Relaxed point defects in Ag2ZnSiTe4 (I-4)

Each is one defect in a periodic cell, named by the atoms that it adds and removes. Nearby atoms may have rearranged, and its site needn't be the most stable one. Unless it was free, the lattice is the bulk crystal's, which may come from another functional.

One interstitial S atom (Ag12SSi6Te24Zn6, charge -1, atomic moments summing to 0.7 μB), loosely relaxed in r2SCAN+rVV10:
49
Lattice="-9.4541 3.1514 -5.9082 -3.1514 9.4541 5.9082 3.1514 9.4541 -5.9082" pbc="T T T"
Si -3.192 12.54 -8.868
Ag -6.537 9.443 -8.629
Te -4.726 11.127 -7.401
Te -7.959 14.142 -7.373
Te -8.044 7.664 -6.991
Ag -3.045 9.441 -5.991
Zn -6.318 12.65 -5.945
Zn -6.288 18.873 -5.91
Zn -6.177 6.261 -5.829
Te -1.421 11.065 -4.473
Te -7.69 4.624 -4.43
Te -4.83 8.005 -4.411
Te -4.845 14.22 -4.444
Te 1.388 8.139 -4.344
Te -7.697 11.067 -4.348
Te -7.562 17.254 -4.318
Ag -9.479 6.295 -3.064
Si -6.307 9.468 -2.971
Si -0.045 9.612 -2.953
Ag -3.248 12.508 -3.017
Ag -3.289 6.292 -2.883
Si -6.155 15.757 -2.922
Ag -9.543 12.527 -2.844
Ag -3.139 18.914 -2.829
Te -1.418 1.841 -1.681
Te -1.574 14.297 -1.712
Te -7.849 8.029 -1.579
Te -1.564 8.105 -1.575
Te -7.818 14.363 -1.565
Te -4.864 4.496 -1.458
Te -4.843 10.882 -1.461
Te -11.186 10.804 -1.421
Te -4.64 17.07 -1.391
Ag -0.087 0.117 -0.075
Zn -3.047 3.094 -0.138
Ag -6.327 6.345 -0.043
Zn -3.227 9.402 -0.022
Ag -6.445 12.588 -0.005
Ag -0.081 12.663 0.045
Ag -0.055 6.556 0.058
Zn -3.021 15.569 0.253
Te -1.737 4.83 1.4
Te -4.621 7.816 1.495
Te -1.761 10.92 1.491
Te -8.051 11.024 1.537
Te -4.798 14.11 1.533
S -1.433 14.239 1.593
Si -2.863 12.916 2.724
Si -3.172 6.277 2.88

One interstitial Cl atom (Ag12ClSi6Te24Zn6, charge -1), relaxed in r2SCAN+rVV10:
49
Lattice="-9.4541 3.1514 -5.9082 -3.1514 9.4541 5.9082 3.1514 9.4541 -5.9082" pbc="T T T"
Ag -6.3 9.382 -8.86
Ag -6.295 15.634 -8.803
Te -4.601 11.117 -7.6
Te -7.849 7.631 -7.391
Te -7.935 13.859 -7.412
Te -2.042 13.645 -6.627
Ag -9.334 9.453 -5.951
Zn -6.115 12.517 -6.034
Ag -3.193 9.516 -5.885
Zn -6.344 18.839 -5.86
Zn -6.264 6.246 -5.81
Te 1.493 7.853 -4.468
Te -7.676 11.061 -4.463
Te -4.888 14.316 -4.453
Te -7.717 4.607 -4.37
Te -1.251 10.86 -4.433
Te -7.762 17.188 -4.428
Te -4.887 7.991 -4.324
Cl -4.351 4.668 -3.821
Ag -3.089 12.576 -3.156
Si -5.979 3.289 -3.019
Si 0.025 9.269 -2.98
Si -6.315 9.542 -3.001
Ag -9.417 12.561 -2.92
Si -6.345 15.712 -2.941
Ag -3.21 18.837 -2.864
Ag -4.194 6.608 -1.916
Te -1.465 1.742 -1.601
Te -1.556 7.814 -1.603
Te -7.855 8.099 -1.569
Te -4.67 10.865 -1.59
Te -1.466 14.29 -1.621
Te -11.066 10.857 -1.459
Te -7.798 14.282 -1.473
Te -4.835 17.113 -1.433
Zn -3.037 9.394 -0.116
Ag 0.026 12.547 -0.112
Zn -3.058 15.7 -0.084
Ag -0.009 0.035 -0.021
Zn -2.93 3.139 0.027
Ag -6.143 12.527 -0.032
Ag -6.305 6.637 0.079
Te -7.968 10.947 1.434
Te -1.61 10.983 1.445
Te -1.571 4.784 1.526
Te -4.347 14.094 1.481
Te -4.439 7.917 1.588
Si -3.055 6.275 2.932
Si -2.995 12.557 2.862

One interstitial Cl atom (Ag12ClSi6Te24Zn6, charge +1), relaxed in r2SCAN+rVV10:
49
Lattice="-9.4541 3.1514 -5.9082 -3.1514 9.4541 5.9082 3.1514 9.4541 -5.9082" pbc="T T T"
Ag -6.4 9.692 -8.882
Te -7.834 7.71 -7.504
Te -4.607 11.17 -7.366
Te -7.718 14.07 -7.347
Ag -9.189 9.602 -6.099
Zn -6.253 6.32 -5.911
Zn -6.315 18.835 -5.933
Ag -2.982 9.591 -5.806
Zn -6.208 12.555 -5.836
Ag -9.134 15.417 -5.513
Te -7.677 4.644 -4.46
Te -4.872 8.036 -4.452
Te -4.925 14.388 -4.433
Te 1.299 8.233 -4.349
Te -7.716 11.052 -4.329
Te -1.315 11.28 -4.252
Te -7.708 17.363 -4.255
Ag -9.441 6.321 -3.099
Si -6.29 3.129 -2.975
Ag -3.172 18.88 -2.975
Ag -3.264 6.45 -2.867
Si -6.348 9.438 -2.947
Ag -9.576 12.617 -2.915
Ag -3.651 12.619 -2.865
Si -6.308 15.805 -2.86
Si 0.028 9.67 -2.78
Te -1.166 13.521 -2.087
Te -11.147 10.679 -1.567
Te -1.471 1.633 -1.533
Te -4.794 4.546 -1.504
Te -7.846 7.974 -1.541
Te -1.477 8.119 -1.483
Te -7.82 14.315 -1.486
Te -4.863 10.752 -1.366
Te -4.71 17.175 -1.403
Zn -3.025 3.174 -0.147
Ag -12.491 12.53 -0.063
Ag -6.262 6.324 -0.047
Ag -6.325 12.609 0.029
Cl -1.252 15.019 0.009
Zn -3.164 9.351 0.069
Zn -3.412 15.901 0.436
Te -1.487 4.821 1.176
Te -8.061 11.04 1.479
Te -1.826 11.09 1.495
Te -4.553 7.706 1.553
Te -4.73 14.104 1.677
Si -3.026 6.065 2.716
Si -3.168 12.619 2.986

One interstitial Cl atom (Ag12ClSi6Te24Zn6, atomic moments summing to 0.6 μB), loosely relaxed in r2SCAN+rVV10:
49
Lattice="-9.4541 3.1514 -5.9082 -3.1514 9.4541 5.9082 3.1514 9.4541 -5.9082" pbc="T T T"
Ag -6.371 9.639 -8.837
Si -3.124 12.587 -8.849
Te -7.835 7.687 -7.481
Te -4.599 11.155 -7.361
Te -7.789 14.09 -7.351
Ag -9.21 9.596 -6.115
Zn -6.275 6.276 -5.9
Ag -3.067 9.358 -5.93
Zn -6.256 12.551 -5.902
Zn -6.313 18.886 -5.906
Ag -9.419 21.979 -5.867
Ag -9.278 15.626 -5.694
Te -4.924 14.333 -4.486
Te -7.69 4.634 -4.41
Te -4.909 7.976 -4.416
Te -1.458 11.052 -4.446
Te -7.72 11.045 -4.349
Te -7.666 17.337 -4.259
Te 1.286 8.195 -4.243
Ag -9.458 6.35 -3.072
Ag -3.518 12.553 -3.028
Si -6.341 9.461 -2.944
Ag -9.539 12.639 -2.899
Si -6.268 15.758 -2.902
Ag -3.126 18.891 -2.937
Ag -3.235 6.445 -2.829
Si -0.047 9.704 -2.828
Te -1.093 13.607 -2.284
Te -1.473 1.668 -1.473
Te -4.79 4.559 -1.471
Te -7.846 8.014 -1.521
Te -1.498 8.149 -1.461
Te -11.11 10.793 -1.512
Te -7.796 14.315 -1.483
Te -4.832 10.816 -1.422
Te -4.645 17.082 -1.45
Zn -3.083 3.155 -0.047
Ag -6.257 6.357 -0.021
Ag -6.317 12.598 0.041
Zn -3.175 9.42 0.068
Cl -1.204 15.037 0.177
Zn -3.338 15.849 0.438
Te -1.503 4.859 1.192
Te -4.53 7.762 1.548
Te -8.031 11.047 1.525
Te -1.787 11.114 1.5
Te -4.727 14.099 1.692
Si -2.994 6.159 2.78
Si -3.168 12.603 2.995

One interstitial Ni atom (Ag12NiSi6Te24Zn6, charge +2), relaxed in r2SCAN+rVV10:
49
Lattice="-9.4541 3.1514 -5.9082 -3.1514 9.4541 5.9082 3.1514 9.4541 -5.9082" pbc="T T T"
Ag -6.311 9.435 -8.889
Te -4.675 11.188 -7.438
Te -7.895 14.078 -7.406
Te -7.878 7.803 -7.283
Ag -3.1 9.477 -5.982
Zn -6.26 12.641 -5.914
Zn -6.28 18.905 -5.885
Zn -6.252 6.321 -5.822
Ag -9.47 9.495 -5.818
Te -7.693 4.658 -4.422
Te -4.844 8.026 -4.434
Te 1.444 7.981 -4.408
Te -7.655 10.994 -4.425
Te -1.386 10.977 -4.445
Te -4.837 14.263 -4.43
Te -7.717 17.265 -4.422
Ag -9.394 6.304 -2.974
Ag -3.174 12.54 -3.015
Si -6.256 15.77 -2.965
Si -6.289 3.157 -2.939
Ag -3.251 6.429 -2.871
Si -6.278 9.48 -2.926
Si 0.019 9.498 -2.944
Ag -9.328 12.565 -2.898
Te -1.472 1.796 -1.548
Te -4.746 4.578 -1.495
Te -7.8 8.047 -1.506
Te -1.466 8.024 -1.511
Te -11.061 10.905 -1.482
Te -4.758 10.894 -1.458
Te -1.602 14.286 -1.497
Te -7.822 14.4 -1.509
Te -4.715 17.194 -1.522
Zn -3.11 3.171 0.006
Ag -6.26 6.333 -0.02
Zn -3.146 9.392 -0.015
Ag -6.367 12.601 -0.035
Ag -0.048 12.565 -0.006
Zn -3.188 15.78 0.1
Ni -2.42 13.333 0.964
Te -1.718 4.779 1.54
Te -4.553 7.805 1.531
Te -1.707 10.999 1.532
Te -8.027 11.09 1.513
Te -4.7 14.149 1.524
Ag -6.26 9.497 2.942
Si -3.117 6.311 2.993
Si -3.055 12.733 3.032
Ag -3.154 9.489 5.875

One interstitial Ni atom (Ag12NiSi6Te24Zn6, charge +4), relaxed in r2SCAN+rVV10:
49
Lattice="-9.4541 3.1514 -5.9082 -3.1514 9.4541 5.9082 3.1514 9.4541 -5.9082" pbc="T T T"
Ag -6.353 9.434 -8.947
Si -3.436 12.599 -8.896
Te -7.861 7.766 -7.355
Te -4.826 11.139 -7.409
Te -7.94 14.032 -7.445
Zn -6.274 18.788 -5.955
Zn -6.242 6.288 -5.905
Ag -3.258 9.476 -5.918
Zn -6.375 12.618 -5.872
Zn -0.02 12.604 -5.863
Ag -9.393 15.797 -5.948
Te -7.851 4.705 -4.546
Te -1.457 10.956 -4.474
Te -4.862 14.223 -4.458
Te -4.862 7.91 -4.38
Te 1.358 7.912 -4.429
Te -7.726 10.946 -4.394
Te -7.695 17.275 -4.396
Ni -3.19 3.259 -3.027
Ag -3.174 6.239 -2.956
Ag -9.527 6.328 -3.02
Si -0.026 9.465 -2.972
Ag -3.167 12.583 -2.991
Si -6.298 15.697 -2.968
Ag -3.175 18.787 -2.963
Si -6.278 9.459 -2.935
Ag -9.435 12.561 -2.944
Si 0.004 15.725 -2.909
Te -1.564 1.799 -1.667
Te -4.895 4.511 -1.604
Te -7.796 7.96 -1.561
Te -1.534 7.997 -1.549
Te -11.055 10.867 -1.478
Te -4.752 10.879 -1.475
Te -7.803 14.287 -1.496
Te -1.555 14.293 -1.505
Te -4.879 17.2 -1.493
Zn -3.152 15.831 -0.122
Ag -0.105 18.83 -0.06
Ag 0.007 6.335 -0.015
Zn -3.111 9.435 -0.007
Ag -6.291 12.568 0.012
Ag -6.282 6.36 0.054
Te -1.755 4.824 1.436
Te -1.603 11.056 1.436
Te -4.511 7.815 1.512
Te -8.042 11.17 1.635
Te -4.523 13.999 1.61
Si -2.891 12.553 2.973

One interstitial Ni atom (Ag12NiSi6Te24Zn6), loosely relaxed in r2SCAN+rVV10:
49
Lattice="-9.4541 3.1514 -5.9082 -3.1514 9.4541 5.9082 3.1514 9.4541 -5.9082" pbc="T T T"
Ag -6.334 9.48 -8.866
Te -7.914 7.715 -7.405
Te -4.658 11.187 -7.449
Te -7.909 14.044 -7.427
Ag -3.116 9.488 -5.956
Zn -6.304 12.581 -5.96
Zn -6.334 18.752 -5.993
Ag -9.446 3.214 -5.907
Zn -6.268 6.298 -5.911
Ag -9.426 9.444 -5.893
Ag -9.443 15.747 -5.916
Ag -3.243 15.908 -5.715
Te -4.849 7.96 -4.453
Te -7.601 4.612 -4.42
Te 1.43 7.976 -4.439
Te -7.701 10.981 -4.406
Te -1.385 10.978 -4.439
Te -4.903 14.204 -4.413
Te -7.733 17.258 -4.388
Ag -9.389 6.219 -3.026
Ag -3.108 6.358 -2.963
Si -6.264 9.456 -2.988
Si 0.021 9.478 -2.967
Ag -3.105 12.616 -2.981
Si -6.296 15.738 -2.966
Si -6.171 3.089 -2.937
Ag -9.452 12.597 -2.933
Ni -4.074 2.643 -2.434
Te -7.786 7.988 -1.589
Te -1.571 1.819 -1.537
Te -1.461 8.043 -1.5
Te -11.08 10.873 -1.469
Te -4.73 10.859 -1.535
Te -7.799 14.329 -1.504
Te -1.492 14.343 -1.513
Te -4.775 17.17 -1.524
Te -4.788 4.795 -1.418
Zn -3.209 3.256 0
Zn -3.112 9.454 -0.027
Ag -6.21 12.629 -0.044
Zn -3.116 15.785 -0.036
Te -8.016 11.032 1.285
Te -1.699 4.778 1.517
Te -4.514 7.878 1.544
Te -1.72 11.091 1.499
Te -4.534 14.171 1.475
Ag -6.363 9.508 2.929
Si -3.131 12.642 2.917
Si -3.116 6.304 2.951

One interstitial Ni atom (Ag12NiSi6Te24Zn6, charge +1, atomic moments summing to 0.9 μB), loosely relaxed in r2SCAN+rVV10:
49
Lattice="-9.4541 3.1514 -5.9082 -3.1514 9.4541 5.9082 3.1514 9.4541 -5.9082" pbc="T T T"
Ag -6.304 9.441 -8.871
Te -4.662 11.201 -7.435
Te -7.909 14.061 -7.414
Te -7.901 7.792 -7.31
Ag -3.102 9.489 -5.963
Zn -6.278 6.326 -5.854
Zn -6.262 12.643 -5.931
Ag -9.455 9.494 -5.816
Te -7.695 4.671 -4.415
Te -4.857 8.011 -4.438
Te 1.445 7.968 -4.413
Te -7.65 10.999 -4.416
Te -1.384 10.991 -4.435
Te -4.85 14.257 -4.421
Te -7.716 17.268 -4.42
Si -6.287 3.156 -2.962
Ag -9.401 6.31 -2.957
Si 0.023 9.488 -2.966
Ag -3.178 12.546 -2.992
Si -6.264 15.775 -2.971
Si -6.276 9.472 -2.936
Ag -9.312 12.562 -2.87
Ag -3.257 6.445 -2.849
Te -1.471 1.783 -1.535
Te -4.765 4.571 -1.498
Te -7.794 8.05 -1.497
Te -1.456 8.034 -1.503
Te -11.061 10.895 -1.477
Te -4.765 10.878 -1.453
Te -1.589 14.31 -1.505
Te -7.806 14.41 -1.495
Te -4.739 17.197 -1.52
Ag 0.008 0.036 -0.021
Zn -3.11 3.172 -0.016
Ag -6.267 6.324 -0.006
Zn -3.138 9.396 -0.018
Zn -9.433 9.45 0.014
Ag -6.349 12.608 -0.025
Ag -0.037 12.573 -0.004
Zn -3.19 15.788 0.069
Ni -2.42 13.329 0.945
Te -1.718 4.78 1.532
Te -4.545 7.801 1.53
Te -1.704 10.986 1.546
Te -8.024 11.084 1.51
Te -4.694 14.17 1.542
Ag -6.255 9.488 2.949
Si -3.105 6.31 2.982
Si -3.069 12.708 3.006

One interstitial Ni atom (Ag12NiSi6Te24Zn6, charge +3, atomic moments summing to 1 μB), loosely relaxed in r2SCAN+rVV10:
49
Lattice="-9.4541 3.1514 -5.9082 -3.1514 9.4541 5.9082 3.1514 9.4541 -5.9082" pbc="T T T"
Ag -6.175 9.625 -8.776
Ag -6.316 15.772 -8.827
Te -7.868 7.761 -7.53
Te -7.875 13.958 -7.41
Te -4.611 11.249 -7.306
Zn -6.307 6.333 -5.89
Ag -9.402 9.396 -5.942
Ag -3.127 9.451 -5.838
Zn -6.29 12.613 -5.78
Te 1.461 7.933 -4.583
Te -7.754 17.323 -4.519
Te -7.728 4.71 -4.384
Te -4.89 7.958 -4.402
Te -7.717 10.917 -4.409
Te -1.34 10.93 -4.38
Te -4.892 14.305 -4.367
Ag -3.193 6.271 -2.992
Ag -3.187 12.531 -3.006
Ag -9.383 12.64 -3.011
Si -6.291 3.178 -2.949
Si -6.31 9.436 -2.897
Si 0.043 9.359 -2.923
Si -6.393 15.766 -2.935
Te -1.517 1.742 -1.555
Te -4.844 17.261 -1.58
Te -4.755 4.574 -1.483
Te -7.832 8.015 -1.462
Te -1.513 7.952 -1.526
Te -11.046 10.945 -1.546
Te -4.771 10.874 -1.478
Te -7.84 14.332 -1.467
Te -1.503 14.358 -1.528
Zn -9.436 9.55 -0.067
Ag -12.519 12.701 -0.068
Zn -3.298 15.796 -0.112
Zn -3.123 3.137 0.014
Ag -6.28 6.283 -0.007
Zn -3.118 9.428 -0.048
Ag 0.013 12.481 -0.041
Ag -6.306 12.585 0.007
Ni -1.093 14.659 1.101
Te -1.696 4.781 1.482
Te -4.528 7.8 1.462
Te -8.041 11.101 1.504
Te -1.723 11.063 1.471
Te -4.554 14.119 1.468
Si -3.076 6.343 2.926
Ag -6.264 9.458 2.882
Si -3.136 12.597 2.913
